Relaxed point defects in Mo3Si4 (I4/mmm)

Each is one defect in a periodic cell, named by the atoms that it adds and removes. Nearby atoms may have rearranged, and its site needn't be the most stable one. Unless it was free, the lattice is the bulk crystal's, which may come from another functional.

Bi in place of one Si atom (BiMo27Si35), relaxed in r2SCAN:
63
Lattice="9.5514 0 0 -4.7757 -4.7757 9.4487 0 -19.1028 18.8973" pbc="T T T"
Mo 0.004 -3.192 5.572
Mo 3.196 -3.19 5.578
Mo 6.364 -3.19 5.578
Si -1.587 -4.773 6.792
Si 1.595 -4.773 6.791
Si 4.78 -4.774 6.8
Si 0.004 -6.364 8.142
Si 3.187 -6.366 8.145
Si 6.372 -6.366 8.145
Mo 1.582 -7.971 9.432
Mo 7.978 -7.971 9.432
Mo 4.78 -4.773 9.396
Mo 4.78 -7.961 9.455
Si 0.004 -9.549 10.74
Si 3.186 -9.549 10.748
Si 6.373 -9.549 10.748
Si -3.086 -6.46 10.711
Si 3.093 -6.46 10.711
Si 0.004 -6.367 10.748
Si 1.568 -11.113 12.111
Si 4.78 -11.119 12.13
Si 7.992 -11.113 12.112
Si -1.56 -7.985 12.112
Si 1.567 -7.986 12.111
Si 4.78 -7.979 12.129
Mo 0.004 -12.72 13.338
Mo -3.167 -9.549 13.338
Mo 0.004 -9.549 13.349
Mo 3.175 -9.549 13.338
Mo 3.11 -12.655 13.375
Mo 6.449 -12.656 13.375
Mo 1.585 -14.325 15.02
Mo 4.78 -14.325 15.042
Mo 7.974 -14.325 15.02
Mo -1.58 -11.133 15.027
Mo 1.588 -11.133 15.027
Mo 4.78 -11.13 15.02
Si 0.004 -15.916 16.24
Si 3.188 -15.916 16.231
Si 6.371 -15.916 16.231
Si -3.18 -12.734 16.231
Si 0.004 -12.734 16.24
Si 3.188 -12.734 16.231
Si 1.596 -17.508 17.594
Si 4.78 -17.51 17.59
Si 7.963 -17.508 17.594
Si -1.587 -14.325 17.59
Si 1.594 -14.325 17.59
Si 4.78 -14.325 17.575
Mo 3.192 -19.1 18.904
Mo 6.368 -19.1 18.904
Mo 0.004 -15.913 18.904
Mo 3.202 -15.903 18.88
Mo 6.358 -15.903 18.88
Si 4.779 -17.507 20.197
Si -1.682 -17.415 20.159
Si 1.69 -17.414 20.159
Bi 0.004 -19.101 21.557
Si 3.21 -19.1 21.579
Si 6.35 -19.101 21.578
Mo -1.665 -20.77 22.824
Mo 1.673 -20.77 22.824
Mo 4.78 -20.705 22.787

Ta in place of one Mo atom (Mo26Si36Ta), relaxed in r2SCAN:
63
Lattice="9.5514 0 0 -4.7757 -4.7757 9.4487 0 -19.1028 18.8973" pbc="T T T"
Mo 0.004 -3.192 5.563
Mo 3.193 -3.187 5.553
Mo 6.366 -3.187 5.553
Si -1.588 -4.774 6.794
Si 1.596 -4.773 6.794
Si 4.78 -4.773 6.792
Si 0.004 -6.365 8.151
Si 3.19 -6.363 8.152
Si 6.369 -6.364 8.152
Mo -1.588 -7.957 9.45
Mo 1.597 -7.957 9.451
Mo 4.78 -7.957 9.453
Si 0.004 -9.549 10.747
Si 3.191 -9.549 10.753
Si 6.368 -9.549 10.753
Si -3.177 -6.368 10.75
Si 0.004 -6.362 10.753
Si 3.185 -6.368 10.751
Si 1.595 -11.141 12.112
Si 4.78 -11.144 12.115
Si 7.964 -11.141 12.112
Si -1.588 -7.958 12.112
Si 1.596 -7.957 12.112
Si 4.78 -7.954 12.115
Mo 0.004 -12.732 13.35
Mo 3.175 -12.72 13.334
Mo 6.384 -12.72 13.333
Mo -3.179 -9.549 13.35
Mo 0.004 -9.549 13.339
Mo 3.187 -9.549 13.35
Ta 4.78 -14.325 14.921
Mo 1.585 -14.325 15.012
Mo 7.974 -14.325 15.012
Mo -1.582 -11.135 15.001
Mo 1.59 -11.135 15.001
Mo 4.78 -11.131 15.012
Si 0.004 -15.917 16.243
Si 3.172 -15.932 16.242
Si 6.387 -15.932 16.243
Si -3.164 -12.717 16.243
Si 0.004 -12.733 16.243
Si 3.172 -12.717 16.243
Si 1.594 -17.51 17.601
Si 4.779 -17.509 17.599
Si 7.965 -17.511 17.601
Si -1.587 -14.325 17.599
Si 1.595 -14.325 17.599
Si 4.78 -14.325 17.595
Mo 0.004 -19.1 18.903
Mo 3.188 -19.101 18.902
Mo 6.372 -19.101 18.902
Mo -3.179 -15.917 18.899
Mo 0.004 -15.917 18.902
Mo 3.187 -15.917 18.899
Si -1.591 -17.506 20.199
Si 1.599 -17.506 20.199
Si 4.779 -17.512 20.202
Si 0.004 -19.1 21.553
Si 3.185 -19.101 21.564
Si 6.374 -19.101 21.564
Mo -1.6 -20.705 22.782
Mo 1.609 -20.705 22.782
Mo 4.78 -20.693 22.798

Ta in place of one Si atom (Mo27Si35Ta), relaxed in r2SCAN:
63
Lattice="9.5514 0 0 -4.7757 -4.7757 9.4487 0 -19.1028 18.8973" pbc="T T T"
Mo 0 -3.195 5.555
Mo 3.194 -3.194 5.564
Mo 6.358 -3.194 5.564
Si -1.598 -4.776 6.79
Si 1.598 -4.776 6.79
Si 4.776 -4.776 6.795
Si 0 -6.38 8.146
Si 3.192 -6.359 8.152
Si 6.359 -6.359 8.152
Mo 4.776 -7.962 9.446
Mo -1.589 -4.776 9.446
Mo 1.589 -4.776 9.446
Mo -1.618 -7.933 9.489
Mo 1.618 -7.933 9.489
Si 0 -9.551 10.777
Si 3.199 -9.551 10.768
Si 6.352 -9.551 10.768
Si -3.194 -6.357 10.755
Si 0 -6.352 10.768
Si 3.194 -6.357 10.755
Si 1.598 -11.149 12.124
Si 4.776 -11.142 12.115
Si 7.954 -11.149 12.124
Si -1.598 -7.954 12.124
Si 1.598 -7.954 12.124
Si 4.776 -7.961 12.115
Mo 0 -12.74 13.342
Mo 3.182 -12.734 13.334
Mo 6.369 -12.734 13.334
Mo -3.189 -9.551 13.342
Mo 0 -9.551 13.328
Mo 3.189 -9.551 13.342
Mo 4.776 -14.327 14.931
Mo 1.581 -14.327 15.004
Mo 7.971 -14.327 15.004
Mo -1.582 -11.133 15.012
Mo 1.582 -11.133 15.012
Mo 4.776 -11.132 15.004
Si 3.139 -15.964 16.179
Si 6.412 -15.964 16.179
Si 0 -15.925 16.238
Si -3.139 -12.691 16.179
Si 0 -12.729 16.238
Si 3.139 -12.691 16.179
Ta 4.776 -14.327 17.533
Si 1.584 -17.519 17.601
Si 4.776 -17.498 17.594
Si 7.968 -17.519 17.601
Si -1.604 -14.327 17.594
Si 1.604 -14.327 17.594
Mo 0 -19.103 18.905
Mo -3.158 -15.945 18.938
Mo 0 -15.916 18.895
Mo 3.158 -15.945 18.938
Si -1.582 -17.521 20.203
Si 1.582 -17.521 20.203
Si 4.776 -17.526 20.217
Si 0 -19.103 21.555
Si 3.185 -19.103 21.564
Si 6.366 -19.103 21.564
Mo -1.593 -20.696 22.783
Mo 1.593 -20.696 22.783
Mo 4.776 -20.689 22.791

Zn in place of one Mo atom (Mo26Si36Zn), relaxed in r2SCAN:
63
Lattice="9.5514 0 0 -4.7757 -4.7757 9.4487 0 -19.1028 18.8973" pbc="T T T"
Mo 0 -3.193 5.547
Mo 3.198 -3.198 5.555
Mo 6.354 -3.198 5.555
Si -1.59 -4.776 6.798
Si 1.59 -4.776 6.798
Si 4.776 -4.776 6.803
Si 0 -6.368 8.136
Si 3.191 -6.361 8.156
Si 6.361 -6.361 8.156
Mo 1.587 -7.964 9.43
Mo 7.964 -7.964 9.43
Mo 4.776 -7.962 9.453
Si 3.184 -9.551 10.747
Si 6.368 -9.551 10.747
Si 0 -6.368 10.747
Si 0 -9.551 10.751
Si -3.183 -6.369 10.755
Si 3.183 -6.369 10.755
Si 1.607 -11.158 12.117
Si 4.776 -11.151 12.118
Si 7.944 -11.158 12.117
Si 4.776 -7.952 12.118
Si -1.607 -7.944 12.117
Si 1.607 -7.944 12.117
Mo 0 -12.725 13.337
Mo 3.173 -12.725 13.34
Mo 6.378 -12.725 13.34
Mo -3.174 -9.551 13.337
Mo 0 -9.551 13.34
Mo 3.174 -9.551 13.337
Mo 1.582 -14.327 14.995
Zn 4.776 -14.327 14.999
Mo 7.969 -14.327 14.995
Mo -1.578 -11.13 15.004
Mo 1.578 -11.13 15.004
Mo 4.776 -11.134 14.995
Si 3.146 -15.957 16.228
Si 6.405 -15.957 16.228
Si 0 -15.917 16.247
Si -3.146 -12.697 16.228
Si 0 -12.737 16.247
Si 3.146 -12.697 16.228
Si 1.585 -17.518 17.605
Si 4.776 -17.511 17.585
Si 7.966 -17.518 17.605
Si -1.592 -14.327 17.585
Si 1.592 -14.327 17.585
Si 4.776 -14.327 17.629
Mo 0 -19.103 18.901
Mo 3.186 -19.103 18.901
Mo 6.366 -19.103 18.901
Mo 0 -15.917 18.901
Mo 3.189 -15.914 18.879
Mo 6.363 -15.914 18.879
Si -1.593 -17.51 20.204
Si 1.593 -17.51 20.204
Si 4.776 -17.511 20.196
Si 0 -19.103 21.564
Si 3.176 -19.103 21.567
Si 6.375 -19.103 21.567
Mo -1.603 -20.705 22.788
Mo 1.603 -20.705 22.788
Mo 4.776 -20.705 22.786

Zn in place of one Si atom (Mo27Si35Zn), relaxed in r2SCAN:
63
Lattice="9.5514 0 0 -4.7757 -4.7757 9.4487 0 -19.1028 18.8973" pbc="T T T"
Mo 0 0 0.001
Mo 3.185 0 0
Mo 6.366 0 0
Mo 0 -3.186 5.544
Mo 3.183 -3.183 5.543
Mo 6.368 -3.183 5.543
Si -1.585 -4.776 6.795
Si 1.585 -4.776 6.795
Si 4.776 -4.776 6.784
Si 3.184 -6.367 8.143
Si 6.367 -6.367 8.143
Si 0 -6.399 8.154
Mo 4.776 -7.961 9.449
Mo -1.628 -7.923 9.483
Mo 1.628 -7.923 9.483
Si 0 -9.551 10.696
Si 3.184 -9.551 10.755
Si 6.368 -9.551 10.755
Si -3.181 -6.371 10.752
Si 0 -6.368 10.755
Si 3.181 -6.371 10.752
Si 1.588 -11.139 12.102
Si 4.776 -11.142 12.109
Si 7.964 -11.139 12.102
Si -1.588 -7.964 12.102
Si 1.588 -7.964 12.102
Si 4.776 -7.961 12.109
Mo 0 -9.551 13.343
Mo 0 -12.735 13.358
Mo 3.183 -12.735 13.351
Mo 6.368 -12.735 13.351
Mo -3.183 -9.551 13.358
Mo 3.183 -9.551 13.358
Mo 4.776 -14.327 14.907
Mo 1.59 -14.327 14.993
Mo 7.962 -14.327 14.993
Mo -1.592 -11.144 14.991
Mo 1.592 -11.144 14.991
Mo 4.776 -11.141 14.993
Si 0 -15.912 16.244
Si 3.201 -15.902 16.241
Si 6.35 -15.902 16.241
Si -3.201 -12.752 16.241
Si 3.201 -12.752 16.241
Si 0 -12.742 16.244
Si 1.591 -17.511 17.592
Si 4.776 -17.479 17.603
Si 7.96 -17.511 17.592
Si -1.624 -14.327 17.603
Si 1.624 -14.327 17.603
Zn 4.776 -14.327 17.561
Mo -3.148 -15.955 18.931
Mo 3.148 -15.955 18.931
Mo 0 -15.917 18.898
Si -1.595 -17.508 20.201
Si 1.595 -17.508 20.201
Si 4.776 -17.511 20.204
Si 0 -19.103 21.546
Si 3.185 -19.103 21.558
Si 6.367 -19.103 21.558
Mo -1.592 -20.695 22.8
Mo 1.592 -20.695 22.8
Mo 4.776 -20.695 22.807

Ga in place of one Mo atom (GaMo26Si36), relaxed in r2SCAN:
63
Lattice="9.5514 0 0 -4.7757 -4.7757 9.4487 0 -19.1028 18.8973" pbc="T T T"
Mo 0 -3.205 5.562
Mo 3.198 -3.198 5.556
Mo 6.354 -3.198 5.556
Si -1.594 -4.776 6.803
Si 1.594 -4.776 6.803
Si 4.776 -4.776 6.801
Si 0 -6.365 8.139
Si 3.192 -6.359 8.159
Si 6.359 -6.359 8.159
Mo 1.586 -7.965 9.428
Mo 7.965 -7.965 9.428
Mo 4.776 -7.961 9.455
Si 3.184 -9.551 10.748
Si 6.367 -9.551 10.748
Si 0 -6.367 10.748
Si 0 -9.551 10.751
Si -3.178 -6.373 10.753
Si 3.178 -6.373 10.753
Si 1.608 -11.159 12.119
Si 7.944 -11.159 12.119
Si 4.776 -11.15 12.121
Si 4.776 -7.953 12.121
Si -1.608 -7.944 12.119
Si 1.608 -7.944 12.119
Mo 0 -12.725 13.336
Mo 3.175 -12.727 13.334
Mo 6.376 -12.727 13.334
Mo -3.173 -9.551 13.336
Mo 0 -9.551 13.339
Mo 3.173 -9.551 13.336
Ga 4.776 -14.327 14.913
Mo 1.571 -14.327 15.01
Mo 7.98 -14.327 15.01
Mo -1.578 -11.129 15.004
Mo 1.578 -11.129 15.004
Mo 4.776 -11.122 15.01
Si 3.134 -15.969 16.236
Si 6.418 -15.969 16.236
Si -3.134 -12.685 16.236
Si 3.134 -12.685 16.236
Si 0 -15.921 16.252
Si 0 -12.733 16.252
Si 1.583 -17.519 17.607
Si 4.776 -17.513 17.588
Si 7.968 -17.519 17.607
Si -1.589 -14.327 17.588
Si 1.589 -14.327 17.588
Si 4.776 -14.327 17.62
Mo 0 -19.103 18.899
Mo 3.185 -19.103 18.904
Mo 6.366 -19.103 18.904
Mo 0 -15.918 18.904
Mo 3.189 -15.913 18.876
Mo 6.362 -15.913 18.876
Si -1.597 -17.505 20.202
Si 1.597 -17.505 20.202
Si 4.776 -17.511 20.197
Si 0 -19.103 21.539
Si 3.177 -19.103 21.57
Si 6.374 -19.103 21.57
Mo -1.6 -20.703 22.783
Mo 1.6 -20.703 22.783
Mo 4.776 -20.705 22.784

Ga in place of one Si atom (GaMo27Si35), relaxed in r2SCAN:
63
Lattice="9.5514 0 0 -4.7757 -4.7757 9.4487 0 -19.1028 18.8973" pbc="T T T"
Mo 0 0 0.001
Mo 3.185 0 0
Mo 6.367 0 0
Mo 0 -3.187 5.55
Mo 3.186 -3.186 5.547
Mo 6.365 -3.186 5.547
Si -1.588 -4.776 6.791
Si 1.588 -4.776 6.791
Si 4.776 -4.776 6.785
Si 3.186 -6.365 8.146
Si 6.365 -6.365 8.146
Si 0 -6.386 8.152
Mo 4.776 -7.96 9.449
Mo -1.617 -7.934 9.474
Mo 1.617 -7.934 9.474
Si 0 -9.551 10.734
Si 3.185 -9.551 10.755
Si 6.366 -9.551 10.755
Si -3.183 -6.369 10.753
Si 0 -6.366 10.755
Si 3.183 -6.369 10.753
Si 1.591 -11.143 12.108
Si 4.776 -11.144 12.112
Si 7.96 -11.143 12.108
Si -1.591 -7.96 12.108
Si 1.591 -7.96 12.108
Si 4.776 -7.959 12.112
Mo 3.184 -12.736 13.346
Mo 6.367 -12.736 13.346
Mo 0 -9.551 13.34
Mo 0 -12.736 13.351
Mo -3.184 -9.551 13.351
Mo 3.184 -9.551 13.351
Mo 4.776 -14.327 14.944
Mo 1.589 -14.327 14.998
Mo 7.962 -14.327 14.998
Mo -1.59 -11.141 14.995
Mo 1.59 -11.141 14.995
Mo 4.776 -11.14 14.998
Si 0 -15.915 16.239
Si 3.179 -15.924 16.226
Si 6.373 -15.924 16.226
Si -3.179 -12.73 16.226
Si 0 -12.739 16.239
Si 3.179 -12.73 16.226
Si 1.59 -17.513 17.595
Si 4.776 -17.492 17.601
Si 7.962 -17.513 17.595
Si -1.61 -14.327 17.601
Si 1.61 -14.327 17.601
Ga 4.776 -14.327 17.571
Mo -3.159 -15.944 18.923
Mo 0 -15.918 18.898
Mo 3.159 -15.944 18.923
Si -1.593 -17.51 20.201
Si 1.593 -17.51 20.201
Si 4.776 -17.512 20.203
Si 0 -19.103 21.553
Si 3.183 -19.103 21.56
Si 6.368 -19.103 21.56
Mo -1.592 -20.694 22.795
Mo 1.592 -20.694 22.795
Mo 4.776 -20.694 22.8
